Relaxed crystal structures

AlMo2N5 (P63/mmc), relaxed in r2SCAN:
{"group": "P6_3/mmc", "cell": {"a": 2.996, "c": 24.42}, "sites": [["Al", "2c", "1/3", "2/3", 0.25], ["Mo", "4f", "1/3", "2/3", 0.5806], ["N", "2b", 0, 0, 0.25], ["N", "4e", 0, 0, 0.0281], ["N", "4e", 0, 0, 0.1229]]}

AlMo2N5 (P2/c), relaxed in r2SCAN:
{"group": "P2/c", "cell": {"a": 8.343, "b": 5.46, "c": 12.839, "beta": 111.83}, "sites": [["Al", "2e", 0, 0.242, 0.25], ["Al", "2e", 0, 0.7416, 0.25], ["Mo", "4g", 0.2801, 0.5688, 0.9912], ["Mo", "4g", 0.2793, 0.0739, 0.1458], ["N", "2b", 0.5, 0.5, 0], ["N", "2f", 0.5, 1.0464, 0.25], ["N", "4g", 0.2374, 0.3919, 0.1015], ["N", "4g", 0.1227, 0.493, 0.3491], ["N", "4g", 0.2629, 0.8917, 0.0203], ["N", "4g", 0.1199, -0.01, 0.2074]]}

AlMo2N5 (P-3), relaxed in r2SCAN:
{"group": "P-3", "cell": {"a": 4.939, "c": 53.36}, "sites": [["Al", "2d", "1/3", "2/3", 0.0001], ["N", "6g", 0.3482, -0.0012, 0.0227], ["Mo", "6g", 0.6712, 0.0045, 0.0473], ["N", "6g", 0.3185, -0.016, 0.0718], ["Al", "2c", 0, 0, 0.0946], ["Al", "2d", "1/3", "2/3", 0.0944], ["N", "6g", 0.6678, -0.0148, 0.1173], ["Mo", "6g", 0.3378, 0, 0.1418], ["N", "6g", 0.6827, 0.0148, 0.1663], ["Al", "2c", 0, 0, 0.189], ["Al", "2d", "2/3", "1/3", 0.1891], ["N", "6g", 0.3333, 0.0147, 0.2118], ["Mo", "6g", 0.6643, -0.0024, 0.2365], ["N", "6g", 0.3333, -0.0007, 0.2601], ["Mo", "2d", "1/3", "2/3", 0.2817], ["N", "2d", "1/3", "2/3", 0.3125], ["N", "2d", "2/3", "1/3", 0.342], ["N", "2d", "2/3", "1/3", 0.3625], ["N", "2c", 0, 0, 0.4008], ["N", "2c", 0, 0, 0.4213], ["N", "2d", "1/3", "2/3", 0.4601], ["N", "2d", "1/3", "2/3", 0.4806]]}

AlMo2N5 (P-1), relaxed in r2SCAN:
{"group": "P-1", "cell": {"a": 4.955, "b": 4.955, "c": 51.399, "alpha": 88.08, "beta": 89.34, "gamma": 60}, "sites": [["Al", "2i", 0.0074, 0.4608, 0.1024], ["Al", "2i", 0.0146, 0.4221, 0.2034], ["Al", "2i", 0.3187, 0.9113, 0.7965], ["Al", "2i", 0.3407, 0.7941, 0.1023], ["Al", "2i", 0.348, 0.7555, 0.2034], ["Mo", "2i", 0.0011, 0.1856, 0.9465], ["Mo", "2i", 0.0032, 0.1084, 0.1521], ["Mo", "2i", 0.0181, 0.7364, 0.2533], ["Mo", "2i", 0.3151, 0.5971, 0.7467], ["Mo", "2i", 0.3224, 0.2171, 0.8479], ["Mo", "2i", 0.3261, 0.5255, 0.9465], ["Mo", "2i", 0.3333, 0.8333, 0], ["Mo", "2i", 0.3388, 0.1496, 0.0535], ["Mo", "2i", 0.3515, 0.0698, 0.2533], ["Mo", "2i", 0.3521, 0.434, 0.1521], ["N", "2i", 0.0047, 0.1481, 0.0284], ["N", "2i", 0.0156, 0.081, 0.2237], ["N", "2i", 0.0172, 0.7604, 0.1793], ["N", "2i", 0.0195, 0.0615, 0.2748], ["N", "2i", 0.0227, 0.1361, 0.0791], ["N", "2i", 0.0284, 0.4698, 0.3316], ["N", "2i", 0.0287, 0.7653, 0.1265], ["N", "2i", 0.0609, 0.3857, 0.4956], ["N", "2i", 0.0899, 0.6653, 0.6656], ["N", "2i", 0.1603, 0.8624, 0.4399], ["N", "2i", 0.3136, 0.2718, 0.7252], ["N", "2i", 0.3172, 0.2518, 0.7763], ["N", "2i", 0.3203, 0.5644, 0.8207], ["N", "2i", 0.3223, 0.4867, 0.0791], ["N", "2i", 0.3229, 0.1183, 0.1265], ["N", "2i", 0.3241, 0.5289, 0.8735], ["N", "2i", 0.3279, 0.2137, 0.9209], ["N", "2i", 0.3389, 0.1726, 0.9716], ["N", "2i", 0.3404, 0.4918, 0.0284], ["N", "2i", 0.3419, 0.0981, 0.1793], ["N", "2i", 0.35, 0.4138, 0.2237], ["N", "2i", 0.3532, 0.3946, 0.2748], ["N", "2i", 0.3927, 0.7369, 0.4487], ["N", "2i", 0.4005, 0.0127, 0.6156], ["N", "2i", 0.4938, 0.2194, 0.3926]]}

AlMo2N5 (P-3), no spin, relaxed in r2SCAN:
{"group": "P-3", "cell": {"a": 4.93, "c": 53.349}, "sites": [["Mo", "2d", "1/3", "2/3", 0], ["N", "6g", 0.3354, -0.0029, 0.0271], ["Mo", "6g", 0.6703, 0.0046, 0.0513], ["N", "6g", 0.3169, -0.0167, 0.0759], ["Al", "2c", 0, 0, 0.0991], ["Al", "2d", "1/3", "2/3", 0.099], ["N", "6g", 0.6678, -0.0146, 0.1214], ["Mo", "6g", 0.338, 0.0003, 0.146], ["N", "6g", 0.6823, 0.0143, 0.1704], ["Al", "2c", 0, 0, 0.1937], ["Al", "2d", "2/3", "1/3", 0.1938], ["N", "6g", 0.3334, 0.0132, 0.2159], ["Mo", "6g", 0.6669, 0.0002, 0.2406], ["N", "6g", 0.3333, -0.0059, 0.2647], ["Al", "2d", "1/3", "2/3", 0.281], ["N", "2d", "1/3", "2/3", 0.3184], ["N", "2d", "1/3", "2/3", 0.3392], ["N", "2d", "2/3", "1/3", 0.3713], ["N", "2d", "2/3", "1/3", 0.3918], ["N", "2d", "1/3", "2/3", 0.4303], ["N", "2d", "1/3", "2/3", 0.4508], ["N", "2c", 0, 0, 0.4898]]}

AlMo2N5 (P-1), relaxed in r2SCAN:
{"group": "P-1", "cell": {"a": 5.057, "b": 5.054, "c": 40.828, "alpha": 91.35, "beta": 86.86, "gamma": 120.02}, "sites": [["Mo", "2i", 0.3334, 0.6671, 0], ["N", "2i", 0.3238, 0.9957, 0.0354], ["N", "2i", -0.0137, 0.3416, 0.0354], ["N", "2i", 0.6405, 0.6582, 0.0354], ["Mo", "2i", 0.6393, 0.0022, 0.0666], ["Mo", "2i", 0.9639, 0.6623, 0.0666], ["Mo", "2i", 0.304, 0.3269, 0.0666], ["N", "2i", 0.2679, 0.9758, 0.0985], ["N", "2i", -0.0256, 0.3295, 0.0985], ["N", "2i", 0.6205, 0.6821, 0.0985], ["Al", "2i", -0.0588, -0.0044, 0.1282], ["Al", "2i", 0.2736, 0.6603, 0.1281], ["N", "2i", 0.5926, 0.9742, 0.1577], ["N", "2i", -0.055, 0.6791, 0.1577], ["N", "2i", 0.2383, 0.3266, 0.158], ["Mo", "2i", 0.2482, -0.007, 0.1897], ["Mo", "2i", -0.0978, 0.3253, 0.1897], ["Mo", "2i", 0.5804, 0.6576, 0.1897], ["N", "2i", 0.5632, -0.012, 0.2197], ["N", "2i", -0.1008, 0.6601, 0.2197], ["N", "2i", 0.2265, 0.324, 0.2203], ["Al", "2i", 0.5423, -0.0117, 0.2649], ["Al", "2i", -0.1239, 0.6559, 0.2649], ["Mo", "2i", 0.2076, 0.322, 0.267], ["N", "2i", -0.1355, -0.0154, 0.2813], ["N", "2i", 0.2013, 0.658, 0.2813], ["N", "2i", 0.5383, 0.3214, 0.281], ["N", "2i", 0.522, 0.0794, 0.3604], ["N", "2i", 0.7683, 0.2087, 0.3636], ["N", "2i", 0.3829, 0.5195, 0.4253], ["N", "2i", 0.2445, 0.6116, 0.4365], ["N", "2i", 0.8884, 0.9477, 0.4946]]}

AlMo2N5 (P3m1), relaxed in r2SCAN:
{"group": "P3m1", "cell": {"a": 2.957, "c": 102.261}, "sites": [["N", "1a", 0, 0, 0], ["Mo", "1c", "2/3", "1/3", 0.0119], ["N", "1a", 0, 0, 0.0238], ["N", "1a", 0, 0, 0.0373], ["Mo", "1b", "1/3", "2/3", 0.0493], ["N", "1a", 0, 0, 0.0613], ["N", "1a", 0, 0, 0.0748], ["Mo", "1c", "2/3", "1/3", 0.0868], ["N", "1a", 0, 0, 0.0988], ["N", "1a", 0, 0, 0.1123], ["Mo", "1b", "1/3", "2/3", 0.1243], ["N", "1a", 0, 0, 0.1363], ["N", "1a", 0, 0, 0.1498], ["Mo", "1c", "2/3", "1/3", 0.1618], ["N", "1a", 0, 0, 0.1738], ["N", "1a", 0, 0, 0.1873], ["Mo", "1b", "1/3", "2/3", 0.1993], ["N", "1a", 0, 0, 0.2113], ["N", "1a", 0, 0, 0.2248], ["Mo", "1c", "2/3", "1/3", 0.2368], ["N", "1a", 0, 0, 0.2488], ["N", "1a", 0, 0, 0.2623], ["Mo", "1b", "1/3", "2/3", 0.2743], ["N", "1a", 0, 0, 0.2863], ["N", "1a", 0, 0, 0.2998], ["Mo", "1c", "2/3", "1/3", 0.3118], ["N", "1a", 0, 0, 0.3238], ["N", "1a", 0, 0, 0.3373], ["Mo", "1b", "1/3", "2/3", 0.3493], ["N", "1a", 0, 0, 0.3614], ["N", "1a", 0, 0, 0.3749], ["Mo", "1c", "2/3", "1/3", 0.3869], ["N", "1a", 0, 0, 0.3989], ["N", "1a", 0, 0, 0.4124], ["Mo", "1b", "1/3", "2/3", 0.4244], ["N", "1a", 0, 0, 0.4364], ["N", "1a", 0, 0, 0.4499], ["Mo", "1c", "2/3", "1/3", 0.4619], ["N", "1a", 0, 0, 0.4739], ["N", "1a", 0, 0, 0.4874], ["Mo", "1b", "1/3", "2/3", 0.4994], ["N", "1a", 0, 0, 0.5114], ["N", "1a", 0, 0, 0.5249], ["Mo", "1c", "2/3", "1/3", 0.5369], ["N", "1a", 0, 0, 0.5489], ["N", "1a", 0, 0, 0.5624], ["Mo", "1b", "1/3", "2/3", 0.5744], ["N", "1a", 0, 0, 0.5864], ["N", "1a", 0, 0, 0.5999], ["Mo", "1c", "2/3", "1/3", 0.6119], ["N", "1a", 0, 0, 0.6239], ["N", "1a", 0, 0, 0.6374], ["Mo", "1b", "1/3", "2/3", 0.6494], ["N", "1a", 0, 0, 0.6614], ["N", "1a", 0, 0, 0.6749], ["Mo", "1c", "2/3", "1/3", 0.6869], ["N", "1a", 0, 0, 0.6989], ["N", "1a", 0, 0, 0.7124], ["Mo", "1b", "1/3", "2/3", 0.7245], ["N", "1a", 0, 0, 0.7362], ["Al", "1a", 0, 0, 0.7542], ["N", "1b", "1/3", "2/3", 0.761], ["Al", "1b", "1/3", "2/3", 0.7792], ["N", "1a", 0, 0, 0.786], ["Al", "1a", 0, 0, 0.8042], ["N", "1b", "1/3", "2/3", 0.811], ["Al", "1b", "1/3", "2/3", 0.8292], ["N", "1a", 0, 0, 0.836], ["Al", "1a", 0, 0, 0.8542], ["N", "1b", "1/3", "2/3", 0.861], ["Al", "1b", "1/3", "2/3", 0.8791], ["N", "1a", 0, 0, 0.886], ["Al", "1a", 0, 0, 0.9041], ["N", "1b", "1/3", "2/3", 0.911], ["Al", "1b", "1/3", "2/3", 0.9291], ["N", "1a", 0, 0, 0.9359], ["Al", "1a", 0, 0, 0.9541], ["N", "1b", "1/3", "2/3", 0.9609], ["Al", "1b", "1/3", "2/3", 0.9791], ["N", "1a", 0, 0, 0.9855]]}

AlMo2N5 (P-1), relaxed in r2SCAN:
{"group": "P-1", "cell": {"a": 4.961, "b": 4.948, "c": 28.389, "alpha": 84.55, "beta": 91.55, "gamma": 120.04}, "sites": [["Al", "2i", 0.3329, 0.6662, 0.0002], ["N", "2i", 0.3418, 0.9718, 0.0429], ["N", "2i", -0.0056, 0.3227, 0.0429], ["N", "2i", 0.6437, 0.6249, 0.0429], ["Mo", "2i", 0.6572, -0.0513, 0.0892], ["Mo", "2i", 0.9814, 0.6113, 0.0892], ["Mo", "2i", 0.3194, 0.273, 0.089], ["N", "2i", 0.2973, 0.9005, 0.1352], ["N", "2i", -0.0041, 0.2498, 0.1354], ["N", "2i", 0.6435, 0.5961, 0.1353], ["Al", "2i", -0.0281, -0.1095, 0.1788], ["Al", "2i", 0.3049, 0.5532, 0.1784], ["N", "2i", 0.6276, 0.8472, 0.22], ["N", "2i", -0.0205, 0.5475, 0.2197], ["N", "2i", 0.2737, 0.1961, 0.2239], ["Mo", "2i", 0.2893, -0.1724, 0.2677], ["Mo", "2i", -0.0663, 0.172, 0.2678], ["Mo", "2i", 0.6277, 0.5087, 0.2696], ["N", "2i", 0.6151, -0.1758, 0.308], ["N", "2i", -0.037, 0.4862, 0.308], ["N", "2i", 0.3832, 0.2353, 0.3374], ["N", "2i", 0.3053, 0.1385, 0.3743], ["N", "2i", 0.6182, 0.7441, 0.4443], ["N", "2i", 0.7308, -0.0256, 0.4579]]}

AlMo2N5 (P-1), relaxed in r2SCAN:
{"group": "P-1", "cell": {"a": 4.943, "b": 4.943, "c": 52.502, "alpha": 89.21, "beta": 91.76, "gamma": 120}, "sites": [["Al", "2i", 0.3333, 0.6667, 0], ["N", "2i", 0.3598, 0.0005, 0.0231], ["N", "2i", 0.0078, 0.3525, 0.0231], ["N", "2i", 0.6558, 0.6485, 0.0231], ["Mo", "2i", 0.6911, 0.001, 0.048], ["Mo", "2i", 0.0162, 0.6759, 0.048], ["Mo", "2i", 0.3413, 0.3261, 0.048], ["N", "2i", 0.3765, 0.0016, 0.0729], ["N", "2i", 0.0246, 0.3535, 0.0729], ["N", "2i", 0.6726, 0.6496, 0.0729], ["Al", "2i", 0.3657, 0.6687, 0.096], ["Al", "2i", 0.699, 0.3354, 0.096], ["N", "2i", 0.6882, 0.0026, 0.1191], ["N", "2i", 0.0401, 0.6506, 0.1191], ["N", "2i", 0.3921, 0.3546, 0.1191], ["Mo", "2i", 0.3736, 0.0031, 0.144], ["Mo", "2i", 0.0485, 0.3282, 0.144], ["Mo", "2i", 0.7234, 0.678, 0.144], ["N", "2i", 0.7048, 0.0036, 0.1689], ["N", "2i", 0.0569, 0.6515, 0.1689], ["N", "2i", 0.409, 0.3558, 0.1689], ["Al", "2i", 0.398, 0.6708, 0.192], ["Al", "2i", 0.7314, 0.3375, 0.192], ["N", "2i", 0.4204, 0.0046, 0.2151], ["N", "2i", 0.0725, 0.3526, 0.2151], ["N", "2i", 0.7245, 0.6567, 0.2151], ["Mo", "2i", 0.7499, 0.0052, 0.2402], ["Mo", "2i", 0.0809, 0.6742, 0.2402], ["Mo", "2i", 0.4119, 0.3362, 0.2402], ["N", "2i", 0.4216, 0.0057, 0.2642], ["N", "2i", 0.089, 0.3382, 0.2642], ["N", "2i", 0.7565, 0.6731, 0.2642], ["Mo", "2i", 0.0963, 0.006, 0.2862], ["N", "2i", 0.1065, 0.0062, 0.3175], ["N", "2i", 0.4539, 0.6809, 0.3478], ["N", "2i", 0.4767, 0.7123, 0.3685], ["N", "2i", 0.1338, -0.0072, 0.4133], ["N", "2i", 1.0192, 0.7729, 0.4238], ["N", "2i", -0.0611, 0.2228, 0.4768], ["N", "2i", 0.6953, 1.1045, 0.47]]}

AlMo2N5 (P3m1), relaxed in r2SCAN:
{"group": "P3m1", "cell": {"a": 2.956, "c": 30.714}, "sites": [["Al", "1a", 0, 0, 0], ["Al", "1b", "1/3", "2/3", 0.0837], ["Al", "1c", "2/3", "1/3", 0.1672], ["Mo", "1a", 0, 0, 0.2654], ["Mo", "1a", 0, 0, 0.5155], ["Mo", "1a", 0, 0, 0.7653], ["Mo", "1b", "1/3", "2/3", 0.3906], ["Mo", "1b", "1/3", "2/3", 0.6404], ["Mo", "1b", "1/3", "2/3", 0.89], ["N", "1a", 0, 0, 0.0594], ["N", "1b", "1/3", "2/3", 0.1431], ["N", "1c", "2/3", "1/3", 0.2261], ["N", "1c", "2/3", "1/3", 0.3056], ["N", "1c", "2/3", "1/3", 0.3506], ["N", "1c", "2/3", "1/3", 0.4305], ["N", "1c", "2/3", "1/3", 0.4754], ["N", "1c", "2/3", "1/3", 0.5554], ["N", "1c", "2/3", "1/3", 0.6003], ["N", "1c", "2/3", "1/3", 0.6803], ["N", "1c", "2/3", "1/3", 0.7252], ["N", "1c", "2/3", "1/3", 0.8051], ["N", "1c", "2/3", "1/3", 0.8501], ["N", "1c", "2/3", "1/3", 0.9297], ["N", "1c", "2/3", "1/3", 0.9771]]}

AlMo4N8 (P-3), no spin, relaxed in r2SCAN:
{"group": "P-3", "cell": {"a": 4.977, "c": 17.063}, "sites": [["Al", "2d", "1/3", "2/3", 0.0002], ["N", "6g", 0.352, -0.0004, 0.071], ["Mo", "6g", 0.6731, 0.0019, 0.148], ["N", "6g", 0.3363, -0.0024, 0.2214], ["Mo", "2d", "1/3", "2/3", 0.2887], ["N", "2d", "1/3", "2/3", 0.385], ["N", "2c", 0, 0, 0.468]]}

AlMo4N8 (P-1), no spin, relaxed in r2SCAN:
{"group": "P-1", "cell": {"a": 9.934, "b": 4.98, "c": 24.651, "alpha": 94.29, "beta": 87.18, "gamma": 119.99}, "sites": [["Al", "2i", 0.166, 0.6652, -0.0001], ["Al", "2i", 0.6671, 0.6666, 0.0003], ["N", "2i", 0.173, 0.0157, 0.049], ["N", "2i", 0.6743, 0.0163, 0.0494], ["N", "2i", -0.0017, 0.3691, 0.0497], ["N", "2i", 0.4983, 0.3695, 0.0492], ["N", "2i", 0.3213, 0.6634, 0.049], ["N", "2i", 0.8223, 0.6653, 0.0496], ["Mo", "2i", 0.3309, 0.0358, 0.1021], ["Mo", "2i", 0.8326, 0.036, 0.1029], ["Mo", "2i", 0.9966, 0.708, 0.1032], ["Mo", "2i", 0.4948, 0.7064, 0.1023], ["Mo", "2i", 0.1607, 0.3587, 0.1033], ["Mo", "2i", 0.6602, 0.3615, 0.1029], ["N", "2i", 0.1637, 1.0426, 0.1527], ["N", "2i", 0.6614, 1.0487, 0.1536], ["N", "2i", -0.0046, 0.3895, 0.1542], ["N", "2i", 0.493, 0.3881, 0.1537], ["N", "2i", 0.3239, 0.7182, 0.1526], ["N", "2i", 0.8249, 0.7157, 0.1545], ["Mo", "2i", 0.1597, 0.6754, 0.2048], ["Mo", "2i", 0.6566, 0.7297, 0.1996], ["N", "2i", 0.1822, 0.5159, 0.2575], ["N", "2i", 0.6547, 0.747, 0.2668], ["N", "2i", 0.0133, 0.8032, 0.2675], ["N", "2i", 0.9635, 0.8581, 0.3043]]}

N (Pa-3), no spin, relaxed in r2SCAN:
{"group": "Pa-3", "cell": {"a": 5.778}, "sites": [["N", "8c", 0.0546, 0.0546, 0.0546]]}

AlMo4N8 (P-1), no spin, relaxed in r2SCAN:
{"group": "P-1", "cell": {"a": 9.955, "b": 5.053, "c": 15.616, "alpha": 91.71, "beta": 80.12, "gamma": 120.45}, "sites": [["Al", "2i", 0.1672, 0.6678, -0.0002], ["Al", "2i", 0.6671, 0.6667, 0.0002], ["N", "2i", 0.1488, -0.0191, 0.0795], ["N", "2i", 0.6505, -0.018, 0.0776], ["N", "2i", -0.0262, 0.3369, 0.0797], ["N", "2i", 0.474, 0.3375, 0.0799], ["N", "2i", 0.2989, 0.6306, 0.0796], ["N", "2i", 0.7982, 0.6295, 0.0774], ["Mo", "2i", 0.2848, -0.0357, 0.163], ["Mo", "2i", 0.7785, -0.0406, 0.1655], ["Mo", "2i", 0.9402, 0.6323, 0.1649], ["Mo", "2i", 0.4504, 0.6439, 0.1653], ["Mo", "2i", 0.108, 0.2891, 0.1639], ["Mo", "2i", 0.6126, 0.2936, 0.1657], ["N", "2i", 0.0886, 0.9323, 0.2458], ["N", "2i", 0.5882, 0.9431, 0.24], ["N", "2i", -0.0852, 0.278, 0.2471], ["N", "2i", 0.4211, 0.2851, 0.2475], ["N", "2i", 0.2477, 0.5943, 0.2467], ["N", "2i", 0.7535, 0.6078, 0.24], ["Mo", "2i", 0.0543, 0.4809, 0.3327], ["Mo", "2i", 0.2228, 0.15, 0.3287], ["N", "2i", 0.045, 0.2119, 0.4012], ["N", "2i", 0.1938, -0.1353, 0.3992], ["N", "2i", 0.833, 0.4789, 0.4131], ["N", "2i", 0.7277, 0.4699, 0.4509]]}
